Relaxed surfaces of BiGa16As15 (P3m1)

Miller indices refer to the conventional cell with roughly a = 8.0 Å, c = 13.2 Å. A slab's termination, or an adsorbate's site, needn't be the most stable one. Unless it was free, the lattice is the bulk crystal's, which may come from another functional.

A (10-10) slab (30 As, 2 Bi and 32 Ga atoms), relaxed in r2SCAN with the first 32 atoms held:
64
Lattice="8.0463 0 0 0 13.2733 0 0 0 26.0898" pbc="T T F"
As 2.016 2.483 10.728
As 6.03 2.483 10.728
Ga 2.002 6.656 10.736
Ga 6.045 6.656 10.736
As 1.998 9.116 10.738
As 6.049 9.116 10.738
Ga 2.018 13.27 10.726
Ga 6.028 13.27 10.726
Ga 4.023 3.38 11.771
Ga 0 3.319 11.891
As 0 5.794 11.891
As 4.023 5.837 11.87
Ga 4.023 9.917 11.877
Ga 0 9.981 11.891
As 4.023 12.381 11.863
As 0 12.459 11.891
Bi 4.023 2.44 14.214
As 0 2.483 14.219
Ga 4.023 6.619 14.214
Ga 0 6.656 14.203
As 0 9.116 14.198
As 4.023 9.105 14.214
Ga 4.023 13.06 14.214
Ga 0 13.27 14.222
Ga 1.907 3.38 15.436
Ga 6.139 3.38 15.436
As 1.993 5.837 15.386
As 6.054 5.837 15.386
Ga 1.999 9.917 15.383
Ga 6.047 9.917 15.383
As 1.987 12.381 15.39
As 6.059 12.381 15.39
Bi 0 2.692 6.633
As 4.023 2.588 7.09
As 0 9.229 7.082
As 4.023 9.241 7.066
Ga 0 0.268 7.664
Ga 4.023 0.342 7.8
Ga 0 6.989 7.811
Ga 4.023 7.009 7.811
Ga 2.034 3.211 8.359
Ga 6.013 3.211 8.359
As 2.021 5.76 8.409
As 6.025 5.76 8.409
Ga 2.016 9.838 8.371
Ga 6.03 9.838 8.371
As 2.013 12.373 8.404
As 6.034 12.373 8.404
As 2.013 9.074 17.729
As 6.033 9.074 17.729
Ga 2.01 13.167 17.746
Ga 6.036 13.167 17.746
As 1.986 2.442 17.756
As 6.061 2.442 17.756
Ga 2.007 6.538 17.761
Ga 6.039 6.538 17.761
Ga 4.023 3.667 18.307
Ga 0 10.317 18.316
Ga 4.023 10.322 18.314
Ga 0 3.679 18.402
As 4.023 5.907 19.034
As 0 12.556 19.042
As 4.023 12.563 19.039
As 0 5.942 19.064

A (11-20) slab (45 As, 3 Bi and 48 Ga atoms), relaxed in r2SCAN:
96
Lattice="13.2733 0 0 0 13.9365 0 0 0 26.5571" pbc="T T F"
As 5.826 8.008 7.118
As 12.433 8.005 7.135
As 2.471 10.483 7.074
As 9.131 10.538 7.134
Ga 3.549 8.455 7.716
Ga 10.187 8.496 7.797
Ga 0.221 10.05 7.785
Ga 6.884 10.047 7.796
Bi 2.599 0.331 8.677
As 9.159 0.08 9.078
As 5.82 4.545 9.081
As 12.49 4.54 9.076
Ga 3.189 11.653 9.13
Ga 6.503 6.902 9.221
Ga 13.12 6.911 9.242
As 2.38 6.957 9.22
Ga 9.806 11.649 9.236
As 9.022 6.941 9.27
As 5.713 11.596 9.266
As 12.328 11.602 9.274
Ga 0.179 13.732 9.612
Ga 10.244 4.899 9.731
Ga 6.913 13.656 9.734
Ga 3.585 4.921 9.761
Ga 3.31 8.268 11.14
Ga 3.266 1.11 11.191
Ga 9.881 1.067 11.198
Ga 6.584 3.554 11.18
Ga 13.189 3.558 11.204
As 5.77 8.13 11.245
As 2.418 10.546 11.215
As 5.762 1.199 11.276
As 12.368 1.196 11.276
As 2.418 3.437 11.28
As 9.063 3.426 11.25
Ga 9.845 8.148 11.298
As 12.319 8.134 11.253
Ga 6.582 10.443 11.31
Ga 13.205 10.438 11.302
As 9.052 10.471 11.281
As 2.443 0.031 13.279
Ga 6.606 0.023 13.279
As 9.08 0.008 13.279
Ga 13.234 0.024 13.279
Ga 3.342 4.507 13.279
As 5.801 4.592 13.279
Ga 9.865 4.588 13.279
As 12.333 4.6 13.279
As 9.021 6.931 13.279
Bi 2.385 6.995 13.279
Ga 6.526 6.954 13.279
Ga 12.988 6.958 13.279
Ga 3.244 11.635 13.279
As 5.726 11.641 13.279
Ga 9.891 11.621 13.279
As 12.376 11.639 13.279
Ga 6.582 10.443 15.247
As 5.762 1.199 15.281
As 12.368 1.196 15.281
As 2.418 3.437 15.277
As 9.063 3.426 15.307
As 5.77 8.13 15.312
Ga 9.845 8.148 15.259
As 12.319 8.134 15.304
Ga 13.205 10.438 15.255
As 2.418 10.546 15.342
As 9.052 10.471 15.276
Ga 3.266 1.11 15.366
Ga 9.881 1.067 15.359
Ga 6.584 3.554 15.377
Ga 13.189 3.558 15.353
Ga 3.31 8.268 15.417
Ga 3.585 4.921 16.796
Ga 10.244 4.899 16.826
Ga 6.913 13.656 16.823
Ga 0.179 13.732 16.945
Ga 6.503 6.902 17.336
As 9.022 6.941 17.287
Ga 13.12 6.911 17.315
As 2.38 6.957 17.337
As 5.713 11.596 17.291
Ga 9.806 11.649 17.321
As 12.328 11.602 17.283
Ga 3.189 11.653 17.427
As 9.159 0.08 17.479
As 5.82 4.545 17.476
As 12.49 4.54 17.481
Bi 2.599 0.331 17.88
Ga 3.549 8.455 18.841
Ga 10.187 8.496 18.76
Ga 0.221 10.05 18.772
Ga 6.884 10.047 18.761
As 5.826 8.008 19.439
As 12.433 8.005 19.422
As 9.131 10.538 19.423
As 2.471 10.483 19.483

A (10-10) slab (30 As, 2 Bi and 32 Ga atoms), relaxed in r2SCAN with the first 32 atoms held:
64
Lattice="8.0463 0 0 0 13.2733 0 0 0 26.1378" pbc="T T F"
Bi 4.023 2.44 10.718
As 0 2.483 10.723
Ga 4.023 6.619 10.718
Ga 0 6.656 10.707
As 0 9.116 10.702
As 4.023 9.105 10.718
Ga 4.023 13.06 10.718
Ga 0 13.27 10.726
Ga 1.907 3.38 11.94
Ga 6.139 3.38 11.94
As 1.993 5.837 11.89
As 6.054 5.837 11.89
Ga 1.999 9.917 11.887
Ga 6.047 9.917 11.887
As 1.987 12.381 11.894
As 6.059 12.381 11.894
As 2.007 2.483 14.2
As 6.039 2.483 14.2
Ga 2.021 6.656 14.208
Ga 6.025 6.656 14.208
As 2.025 9.116 14.21
As 6.021 9.116 14.21
Ga 2.005 13.27 14.198
Ga 6.041 13.27 14.198
Ga 0 3.38 15.243
As 0 5.837 15.342
Ga 0 9.917 15.349
As 0 12.381 15.335
Ga 4.023 3.319 15.364
As 4.023 5.794 15.364
Ga 4.023 9.981 15.364
As 4.023 12.459 15.364
As 1.967 2.567 6.949
As 6.079 2.567 6.949
As 2.002 9.23 7.041
As 6.045 9.23 7.041
Ga 2.017 0.351 7.762
Ga 6.029 0.351 7.762
Ga 2.003 6.99 7.764
Ga 6.044 6.99 7.764
Ga 4.023 3.228 8.145
Ga 0 3.192 8.324
Ga 4.023 9.811 8.328
Ga 0 9.855 8.341
As 4.023 12.347 8.341
As 0 5.74 8.381
As 4.023 5.762 8.353
As 0 12.401 8.389
As 4.023 2.463 17.705
Ga 0 6.51 17.74
Ga 4.023 6.564 17.715
As 0 9.056 17.688
As 4.023 9.065 17.657
Ga 0 12.927 17.741
Bi 0 2.371 17.829
Ga 4.023 13.151 17.756
Ga 2.024 10.258 18.32
Ga 6.022 10.258 18.32
Ga 2.128 3.776 18.413
Ga 5.918 3.776 18.413
As 2.041 6.031 19.06
As 6.006 6.031 19.06
As 2.025 12.483 19.064
As 6.022 12.483 19.064

A (10-13) slab (45 As, 3 Bi and 48 Ga atoms), relaxed in r2SCAN with the first 32 atoms held:
96
Lattice="8.0463 0 0 4.0231 24.7627 0 0 0 24.3798" pbc="T T F"
Ga 4.023 20.286 10.965
Ga 8.046 20.308 11.026
Ga 4.023 1.118 11.136
Ga 2.116 7.895 11.089
Ga 5.93 7.895 11.089
As 4.023 12.181 11.227
As 6.01 24.524 11.193
As 10.082 24.524 11.193
Ga 8.046 1.224 11.318
As 8.046 12.223 11.252
Ga 6.025 13.619 11.335
Ga 10.068 13.619 11.335
As 2.016 5.506 11.543
As 6.03 5.506 11.543
As 4.023 17.878 11.532
As 8.046 17.897 11.532
Ga 6.047 17.327 12.844
Ga 10.045 17.327 12.844
Ga 8.046 4.972 12.873
Ga 4.023 5.106 12.86
As 4.023 21.619 13.037
As 2.03 9.254 13.137
As 6.016 9.254 13.137
As 8.046 21.637 13.119
Ga 4.023 10.692 13.194
Ga 8.046 10.663 13.169
Ga 6.028 23.055 13.179
Ga 10.065 23.055 13.179
Bi 4.023 2.54 13.375
As 8.046 2.559 13.415
As 6.021 14.935 13.413
As 10.072 14.935 13.413
As 2.083 5.455 7.249
As 5.952 5.436 7.268
As 4.038 17.938 7.3
As 8.036 17.905 7.314
As 2.05 11.29 7.557
As 5.995 11.293 7.562
As 8.035 23.543 7.61
As 4.051 23.558 7.576
Ga 4.804 0.998 7.839
Ga 6.796 13.504 7.814
Ga 9.295 13.5 7.81
Ga 7.289 1.005 7.906
Ga 8.034 6.505 7.852
Ga 10.048 19.032 8.044
Ga 4.025 6.69 8.084
Ga 6.048 19.069 8.08
Ga 4.021 11.025 8.995
Ga 8.048 11.108 8.967
Ga 10.079 23.183 8.99
Ga 6.025 23.325 9
As 4.012 2.755 9.316
As 8.035 2.783 9.412
Ga 2.013 4.199 9.364
Ga 6.009 4.202 9.421
As 6.041 15.174 9.421
As 10.056 15.169 9.416
Ga 4.023 16.596 9.37
Ga 8.052 16.605 9.432
Bi 8.045 8.51 9.604
As 4.023 8.521 9.709
As 10.048 20.812 9.709
As 6.047 20.875 9.704
Ga 4.022 14.487 14.835
Ga 8.047 14.596 14.763
Ga 6.147 2.062 14.925
Ga 1.893 2.155 14.903
As 8.048 6.315 14.901
As 6.038 18.691 14.856
As 10.054 18.798 14.935
As 4.024 6.488 15.026
Ga 4.079 20.153 15.044
Ga 6.126 7.815 15.147
Ga 7.983 20.159 15.107
Ga 1.922 7.815 15.15
As 8.047 12.154 15.174
As 5.963 24.46 15.244
As 4.023 11.953 15.373
As 10.063 24.301 15.371
Ga 1.883 11 16.146
Ga 6.164 11.001 16.146
Ga 7.921 23.363 16.155
Ga 4.077 23.331 16.269
Ga 8.044 4.445 16.435
Ga 4.028 4.459 16.376
Ga 6.03 16.807 16.364
Ga 10.062 16.855 16.367
As 4.012 15.633 17.032
As 8.057 15.635 17.007
As 2.008 3.281 17.098
As 6.041 3.265 17.091
As 6.784 8.977 17.277
As 9.31 8.979 17.28
As 7.586 21.293 17.294
Bi 4.796 21.132 17.577

A (01-13) slab (45 As, 3 Bi and 48 Ga atoms), relaxed in r2SCAN with the first 32 atoms held:
96
Lattice="8.0463 0 0 -4.0231 24.7627 0 0 0 24.377" pbc="T T F"
As 1.993 10.001 10.965
As 6.054 10.001 10.965
As 4.023 22.3 11.023
As 0 22.366 10.972
Ga 4.023 5.632 11.102
Ga 0 5.701 11.218
As 2.016 4.27 11.3
As 6.03 4.27 11.3
As 0 16.645 11.314
As 4.023 16.638 11.296
Ga -2.024 18.068 11.254
Ga 2.024 18.068 11.254
Ga 4.023 0.005 11.536
Ga 2.021 12.396 11.516
Ga 6.025 12.396 11.516
Ga 4.023 24.648 11.71
As 0 12.915 12.815
As 2.036 0.514 12.913
As 6.01 0.514 12.913
As 4.023 12.91 12.863
Ga 1.907 8.726 13.066
Ga 6.139 8.726 13.066
Ga 0 21.037 13.064
Ga 4.023 20.991 13.11
As 0 7.218 13.171
Bi 4.023 7.19 13.205
As -1.998 19.599 13.176
As 1.998 19.599 13.176
Ga 2.018 2.937 13.397
Ga 6.028 2.937 13.397
Ga 0 15.313 13.412
Ga 4.023 15.323 13.375
As 2.766 4.042 7.104
As 5.28 4.041 7.104
As 3.271 16.376 7.143
As 0.742 16.377 7.155
As -0.019 10.667 7.339
As -1.951 22.824 7.316
As 1.951 22.843 7.314
As 4.041 10.662 7.39
Ga 4.028 23.994 7.793
Ga 2.005 11.829 8.002
Ga 6.04 11.904 8.009
Ga -0.005 24.14 7.974
Ga 2.132 6.068 8.211
Ga 5.916 6.068 8.208
Ga 0.128 18.401 8.278
Ga 3.893 18.396 8.27
As 0.001 6.985 9.044
As -2.016 19.317 9.075
Ga 2.19 2.898 9.241
Ga 5.855 2.895 9.242
As 4.024 7.206 9.164
As 2.014 19.542 9.248
Bi 0.001 1.386 9.328
Ga 0.089 15.221 9.295
Ga 3.933 15.212 9.272
As -2.011 13.883 9.397
As 4.021 1.307 9.474
Ga 0 9.538 9.543
As 2.008 13.726 9.494
Ga 4.023 9.634 9.639
Ga -2.014 21.846 9.594
Ga 2.018 21.976 9.631
As 4.023 3.424 14.712
As -0.001 3.537 14.673
As -2.027 15.935 14.657
As 2.026 15.87 14.66
As 1.977 10.239 14.996
As 6.073 10.23 15.001
Ga 4.029 11.621 14.967
As -0.007 22.542 15.024
As 4.021 22.56 15.018
Ga 1.997 23.983 15.023
Ga -0.003 11.709 15.065
Ga -2.006 23.986 15.077
Ga -0.003 5.99 15.394
Ga 2.009 18.245 15.364
Ga -2.002 18.38 15.367
Ga 4.025 5.72 15.633
Ga -0.007 1.73 16.313
Ga 4.027 1.64 16.365
Ga 2.78 8.4 16.392
Ga 5.264 8.396 16.398
Ga -2.088 14.233 16.374
Ga 2.092 14.193 16.414
Ga 0.77 20.767 16.503
Ga 3.253 20.785 16.503
As -0.018 18.557 16.788
As 4.049 18.574 16.77
As 1.94 6.229 16.883
As 6.105 6.226 16.889
As 4.041 12.962 17.047
As 1.983 0.58 17.132
As 6.06 0.562 17.112
Bi -0.016 13.012 17.519
